Relaxed structures from a DFT study of these cases:
- the reaction Ru(tmm)(CO)3 → Ru(tmm)(CO)2* + CO (Ru(tmm)(CO)3 = tricarbonyl(trimethylenemethane)ruthenium) at a full inhibitor layer of butylphosphonic acid (bound by BuPO3H2 + OH* → PC4H10O3* + H2O; 0.7 per nm²) on methylated amorphous SiO2 (a model of SiOCH), with 2.8 Si-CH3 and 1.4 OH per nm²
- the reaction [C4H10O3P]* + Ru(tmm)(CO)3 → [C4H10O3P]Ru(tmm)(CO)2* + CO (Ru(tmm)(CO)3 = tricarbonyl(trimethylenemethane)ruthenium) at a full inhibitor layer of butylphosphonic acid (bound by BuPO3H2 + OH* → PC4H10O3* + H2O; 0.7 per nm²) on methylated amorphous SiO2 (a model of SiOCH), with 2.8 Si-CH3 and 1.4 OH per nm²
- tricarbonyl(trimethylenemethane)ruthenium adsorbed on a full inhibitor layer of butylphosphonic acid (bound by BuPO3H2 + OH* → PC4H10O3* + H2O; 0.7 per nm²) on methylated amorphous SiO2 (a model of SiOCH), with 2.8 Si-CH3 and 1.4 OH per nm²
- the reaction O-H* + Ru(tmm)(CO)3 → O-Ru(CO)3(tmm·H)* (Ru(tmm)(CO)3 = tricarbonyl(trimethylenemethane)ruthenium) at a full inhibitor layer of butylphosphonic acid (bound by BuPO3H2 + OH* → PC4H10O3* + H2O; 0.7 per nm²) on methylated amorphous SiO2 (a model of SiOCH), with 2.8 Si-CH3 and 1.4 OH per nm²

They can include metastable forms and reference structures, such as a clean host or a free molecule. Learned potentials proposed many of the starting structures, and made any amorphous part.

A slab (C14H35O60PRuSi29), relaxed in r2SCAN+rVV10 with the first 34 atoms held:
140
Lattice="12.0481 0 0 -0.1842 12.0409 0 0 0 27.5" pbc="T T F"
H 6.495 8.504 6
H 1.397 2.37 6.221
H 5.891 4.253 6.189
H 11.44 11.547 6.235
O 0.269 11.591 6.618
O 0.771 2.226 6.933
O 8.161 3.645 7.092
H 10.633 4.226 7.212
Si 6.606 3.958 7.436
Si 6.571 8.685 7.449
Si 0.771 0.764 7.654
O 7.192 10.182 7.743
H 2.94 4.14 7.884
Si 9.444 3.98 8.027
O 5.941 2.668 8.148
O 7.549 7.546 8.092
O 5.076 8.57 8.086
O 2.237 0.405 8.21
O 6.488 5.182 8.481
O 9.145 0.083 8.704
O 11.695 0.874 8.784
O 9.067 5.368 8.81
O 3.884 10.753 8.875
O 9.703 2.679 8.951
Si 7.654 6.183 8.968
Si 7.948 10.878 9
Si 3.326 0.06 9.347
Si 10.2 1.178 9.301
Si 4.285 9.267 9.312
O 8.806 9.659 9.647
O 2.968 8.441 9.835
O 6.863 11.426 10.101
O 5.329 9.28 10.562
O 2.308 11.819 10.685
Si 3.008 4.298 9.333
O 3.001 5.892 9.481
O 4.474 1.164 9.662
Si 5.362 2.518 9.666
O 4.38 3.748 9.988
O 1.801 3.587 10.152
O 7.301 6.477 10.506
Si 2.844 7.027 10.59
O 6.536 2.644 10.797
O 10.31 1.082 10.906
Si 9.22 9.495 11.213
O 1.402 6.796 11.3
O 11.729 3.233 11.539
O 10.694 10.038 11.502
O 4.133 7.04 11.59
Si 1.302 3.296 11.668
O 9.028 7.98 11.72
Si 7.086 11.474 11.713
Si 10.459 2.327 11.928
O 9.035 3.155 11.887
Si 7.688 7.093 11.936
Si 4.987 8.397 11.919
Si 7.562 2.426 12.034
O 7.911 0.861 12.057
O 8.185 10.371 12.082
Si 2.03 0.28 12.151
O 1.994 1.922 12.221
O 0.329 11.846 12.341
O 6.429 7.963 12.513
O 1.652 4.565 12.645
Si 1.123 6.111 12.753
Si 11.459 10.619 12.811
O 5.865 11.27 12.759
O 4.045 9.253 12.901
O 8.01 5.93 12.981
O 2.798 11.586 13.243
O 11.653 6.136 13.341
O 0.317 9.363 13.271
O 10.751 1.824 13.43
O 7.016 2.774 13.524
H 9.243 3.894 13.751
O 1.894 7.128 13.766
O 10.362 11.248 13.862
Si 3.37 10.256 13.98
H 7.688 9.509 14.145
Si 1.135 8.472 14.348
Si 5.986 11.242 14.419
Si 10.235 0.692 14.456
H 3.853 3.299 14.515
Si 8.467 5.769 14.536
O 9.154 4.287 14.629
O 8.697 1.014 14.767
O 6.176 0.728 14.936
Si 7.314 1.885 14.895
H 1.705 2.076 14.892
Si 11.238 6.532 14.908
O 9.643 6.847 14.909
O 2.348 9.385 14.875
C 7.313 10.091 14.982
O 4.556 10.681 15.017
H 2.71 4.347 15.346
C 3.291 3.427 15.443
H 6.201 5.361 15.353
H 6.653 7.059 15.446
O 0.008 7.895 15.361
H 8.16 10.592 15.445
O 0.815 11.52 15.364
C 7.011 6.042 15.619
C 2.402 2.223 15.723
H 11.44 4.222 15.692
H 6.881 9.405 15.708
H 3.012 1.315 15.752
O 11 0.898 15.893
C 11.734 5.2 16.07
H 0.768 5.224 16.211
H 4.004 3.57 16.26
P 0.162 0.034 16.439
C 7.225 2.775 16.492
H 6.299 3.34 16.592
H 8.074 3.433 16.656
H 7.23 5.931 16.682
H 0.813 3.094 16.883
C 1.618 2.375 17.027
H 11.272 5.344 17.049
H 7.217 2.008 17.27
H 6.065 8.226 17.267
O 11.249 10.986 17.305
H 11.813 10.216 17.467
H 7.409 10.388 17.526
Ru 4.49 10.625 17.519
C 1.019 1.086 17.602
C 2.713 10.038 17.574
C 4.477 0.445 17.733
H 2.275 2.797 17.793
O 1.671 9.613 17.843
H 1.806 0.447 18.017
C 5.387 8.616 18.015
O 4.469 1.544 18.08
C 6.651 10.696 18.231
H 0.328 1.309 18.419
H 4.684 7.902 18.427
C 5.804 9.715 18.822
H 6.879 11.583 18.81
C 4.74 10.284 19.611
H 3.996 9.62 20.036
H 4.946 11.177 20.189

A slab (C15H35O61PRuSi29), relaxed in r2SCAN+rVV10 with the first 34 atoms held:
142
Lattice="12.0481 0 0 -0.1842 12.0409 0 0 0 27.5" pbc="T T F"
H 6.495 8.504 6
H 1.397 2.37 6.221
H 5.891 4.253 6.189
H 11.44 11.547 6.235
O 0.269 11.591 6.618
O 0.771 2.226 6.933
O 8.161 3.645 7.092
H 10.633 4.226 7.212
Si 6.606 3.958 7.436
Si 6.571 8.685 7.449
Si 0.771 0.764 7.654
O 7.192 10.182 7.743
H 2.94 4.14 7.884
Si 9.444 3.98 8.027
O 5.941 2.668 8.148
O 7.549 7.546 8.092
O 5.076 8.57 8.086
O 2.237 0.405 8.21
O 6.488 5.182 8.481
O 9.145 0.083 8.704
O 11.695 0.874 8.784
O 9.067 5.368 8.81
O 3.884 10.753 8.875
O 9.703 2.679 8.951
Si 7.654 6.183 8.968
Si 7.948 10.878 9
Si 3.326 0.06 9.347
Si 10.2 1.178 9.301
Si 4.285 9.267 9.312
O 8.806 9.659 9.647
O 2.968 8.441 9.835
O 6.863 11.426 10.101
O 5.329 9.28 10.562
O 2.308 11.819 10.685
Si 3.015 4.3 9.333
O 3.006 5.894 9.473
O 4.473 1.164 9.662
Si 5.368 2.514 9.671
O 4.385 3.746 9.989
O 1.802 3.605 10.158
O 7.299 6.47 10.512
Si 2.848 7.026 10.586
O 6.54 2.622 10.812
O 10.325 1.086 10.906
Si 9.205 9.474 11.209
O 1.41 6.803 11.304
O 10.689 10.017 11.454
O 11.729 3.255 11.55
O 4.138 7.03 11.583
Si 1.301 3.32 11.674
O 9.017 7.963 11.721
Si 7.098 11.463 11.714
Si 10.471 2.33 11.932
O 9.045 3.15 11.879
Si 7.667 7.09 11.95
Si 4.968 8.402 11.916
Si 7.58 2.409 12.041
Si 2.008 0.302 12.132
O 7.938 0.842 12.071
O 8.187 10.352 12.095
O 1.974 1.934 12.212
O 0.307 11.855 12.326
O 6.409 7.973 12.517
O 1.667 4.582 12.653
O 5.87 11.254 12.74
Si 1.138 6.127 12.761
Si 11.445 10.606 12.751
O 3.968 9.252 12.852
O 7.974 5.948 13.022
O 0.31 9.374 13.246
O 11.668 6.154 13.342
O 2.729 11.617 13.261
O 10.769 1.812 13.429
O 7.082 2.755 13.544
H 9.225 3.915 13.762
O 1.902 7.161 13.771
O 10.374 11.222 13.835
Si 3.354 10.28 13.948
Si 1.131 8.496 14.337
Si 5.966 11.235 14.406
Si 10.298 0.67 14.46
O 9.168 4.311 14.641
Si 8.468 5.789 14.569
H 7.051 9.095 14.69
H 8.273 10.356 14.758
O 6.24 0.712 14.923
O 8.782 1.011 14.864
Si 7.368 1.867 14.92
Si 11.247 6.525 14.911
O 9.656 6.866 14.908
O 2.284 9.483 14.871
O 4.534 10.703 14.938
C 7.259 10.101 15.056
H 1.998 1.659 15.3
O -0.015 7.931 15.343
H 6.199 5.469 15.427
H 1.963 3.481 15.553
H 11.561 4.223 15.737
C 7.066 6.063 15.72
H 6.776 7.115 15.688
O 11.221 0.77 15.808
C 2.281 2.511 15.911
C 11.759 5.232 16.096
H 7.183 10.086 16.147
H 0.776 5.327 16.32
H 11.489 9.73 16.252
O -0.029 10.541 16.268
C 7.201 2.791 16.489
H 6.298 3.402 16.483
H 3.553 0.251 16.627
C 3.467 2.417 16.697
H 8.062 3.415 16.716
H 7.32 5.823 16.753
C 3.447 7.438 16.818
O 4.419 7.992 16.946
H 11.231 5.358 17.042
P 11.463 11.837 16.982
H 9.31 10.886 17.082
C 3.8 1.132 17.206
H 7.078 2.055 17.287
H 3.281 4.478 17.39
H 9.375 1.359 17.73
C 3.603 3.481 17.671
O 0.632 0.399 17.835
C 9.95 11.38 17.822
H 4.639 1.039 17.886
Ru 2 2.124 18.126
H 4.441 3.447 18.36
C 9.415 0.539 18.455
H 8.377 0.252 18.65
H 10.208 10.634 18.581
C 0.715 3.375 18.666
O 0.017 4.202 19.076
H 11.114 1.245 19.573
H 9.403 3.087 19.561
C 10.057 1.032 19.747
C 2.492 1.742 19.895
C 9.36 2.272 20.286
H 10.024 0.229 20.491
H 8.309 2.072 20.504
O 2.892 1.566 20.961
H 9.834 2.623 21.203

A slab (C14H35O60PRuSi29), relaxed in r2SCAN+rVV10 with the first 34 atoms held:
140
Lattice="12.0481 0 0 -0.1842 12.0409 0 0 0 27.5" pbc="T T F"
H 6.495 8.504 6
H 1.397 2.37 6.221
H 5.891 4.253 6.189
H 11.44 11.547 6.235
O 0.269 11.591 6.618
O 0.771 2.226 6.933
O 8.161 3.645 7.092
H 10.633 4.226 7.212
Si 6.606 3.958 7.436
Si 6.571 8.685 7.449
Si 0.771 0.764 7.654
O 7.192 10.182 7.743
H 2.94 4.14 7.884
Si 9.444 3.98 8.027
O 5.941 2.668 8.148
O 7.549 7.546 8.092
O 5.076 8.57 8.086
O 2.237 0.405 8.21
O 6.488 5.182 8.481
O 9.145 0.083 8.704
O 11.695 0.874 8.784
O 9.067 5.368 8.81
O 3.884 10.753 8.875
O 9.703 2.679 8.951
Si 7.654 6.183 8.968
Si 7.948 10.878 9
Si 3.326 0.06 9.347
Si 10.2 1.178 9.301
Si 4.285 9.267 9.312
O 8.806 9.659 9.647
O 2.968 8.441 9.835
O 6.863 11.426 10.101
O 5.329 9.28 10.562
O 2.308 11.819 10.685
Si 3.013 4.299 9.331
O 3 5.893 9.465
O 4.471 1.166 9.662
Si 5.364 2.517 9.667
O 4.385 3.75 9.987
O 1.806 3.593 10.155
O 7.302 6.466 10.514
Si 2.846 7.023 10.58
O 6.538 2.628 10.801
O 10.324 1.092 10.906
Si 9.2 9.481 11.215
O 1.407 6.795 11.295
O 11.731 3.263 11.541
O 10.678 10.025 11.495
O 4.14 7.023 11.573
Si 1.304 3.316 11.672
O 9.013 7.968 11.721
Si 7.091 11.471 11.713
Si 10.465 2.347 11.919
O 9.037 3.161 11.867
Si 4.968 8.393 11.91
Si 7.573 2.419 12.032
Si 7.669 7.09 11.951
Si 2.003 0.292 12.134
O 7.931 0.852 12.063
O 8.178 10.359 12.097
O 1.969 1.926 12.218
O 0.304 11.847 12.332
O 6.407 7.968 12.517
O 1.681 4.576 12.647
O 5.858 11.265 12.733
Si 1.148 6.122 12.758
O 3.965 9.24 12.848
Si 11.44 10.611 12.792
O 7.982 5.954 13.029
O 11.684 6.134 13.35
O 0.297 9.376 13.294
O 2.719 11.597 13.265
O 10.758 1.837 13.419
O 7.057 2.771 13.527
H 9.213 3.913 13.761
O 1.919 7.167 13.75
Si 3.355 10.261 13.946
O 10.393 11.253 13.885
Si 1.129 8.476 14.358
Si 5.957 11.251 14.399
Si 10.273 0.713 14.459
O 9.142 4.294 14.645
Si 8.475 5.788 14.576
H 7.065 9.125 14.691
H 8.274 10.399 14.714
O 8.744 1.022 14.819
O 6.203 0.733 14.909
Si 7.339 1.884 14.902
Si 11.269 6.491 14.928
O 9.681 6.842 14.919
O 2.297 9.461 14.894
O 4.534 10.693 14.935
C 7.271 10.139 15.039
H 2.049 1.801 15.393
H 6.202 5.496 15.442
O 0.034 7.865 15.376
H 11.55 4.157 15.671
C 7.077 6.079 15.73
H 6.8 7.135 15.702
O 11.147 0.908 15.832
H 2.285 3.585 15.762
C 2.445 2.558 16.063
C 11.759 5.148 16.074
H 7.231 10.14 16.132
O 0.447 11.051 16.087
H 0.777 5.217 16.299
C 7.205 2.79 16.485
H 6.345 3.458 16.488
H 1.287 10.829 16.507
H 3.391 0.103 16.612
H 8.103 3.352 16.73
H 9.84 10.43 16.666
H 7.336 5.833 16.761
C 3.588 2.24 16.853
P 11.556 12.004 16.945
H 11.233 5.241 17.026
C 3.709 0.888 17.289
H 7.025 2.044 17.264
H 9.014 0.644 17.517
C 10.193 11.006 17.528
H 3.727 4.262 17.657
C 3.885 3.213 17.881
H 4.521 0.624 17.956
O 0.39 0.684 18.023
H 10.603 10.284 18.241
H 8.161 11.215 18.189
C 9.065 11.832 18.163
Ru 2.084 2.108 18.263
H 4.701 3.008 18.566
C 1.014 3.551 18.812
O 0.453 4.482 19.2
H 8.363 2.093 19.513
C 9.556 0.286 19.573
H 10.506 0.825 19.577
C 2.493 1.603 20.022
H 7.477 0.675 20.083
C 8.447 1.181 20.109
H 9.504 11.46 20.23
O 2.851 1.335 21.084
H 8.638 1.479 21.14
